Relaxed crystal structures

CuHg2GaTe4 (I-42m), relaxed in HSE06+D3:
{"group": "I-42m", "cell": {"a": 6.178, "c": 12.449}, "sites": [["Cu", "2a", 0, 0, 0], ["Hg", "4d", 0, 0.5, 0.25], ["Ga", "2b", 0, 0, 0.5], ["Te", "8i", 0.2471, 0.2471, 0.1126]]}

Li2BaSiTe4 (I-42m), relaxed in HSE06+D3:
{"group": "I-42m", "cell": {"a": 7.395, "c": 8.543}, "sites": [["Li", "4d", 0, 0.5, 0.25], ["Ba", "2a", 0, 0, 0], ["Si", "2b", 0, 0, 0.5], ["Te", "8i", 0.1965, 0.1965, 0.3359]]}

CuMg2GaTe4 (I-42m), relaxed in HSE06+D3:
{"group": "I-42m", "cell": {"a": 6.14, "c": 12.35}, "sites": [["Cu", "2a", 0, 0, 0], ["Mg", "4d", 0, 0.5, 0.25], ["Ga", "2b", 0, 0, 0.5], ["Te", "8i", 0.2488, 0.2488, 0.1162]]}

Li2CdSnTe4 (I-42m), relaxed in HSE06+D3:
{"group": "I-42m", "cell": {"a": 6.258, "c": 12.441}, "sites": [["Li", "4d", 0, 0.5, 0.25], ["Cd", "2a", 0, 0, 0], ["Sn", "2b", 0, 0, 0.5], ["Te", "8i", 0.2448, 0.2448, 0.3661]]}
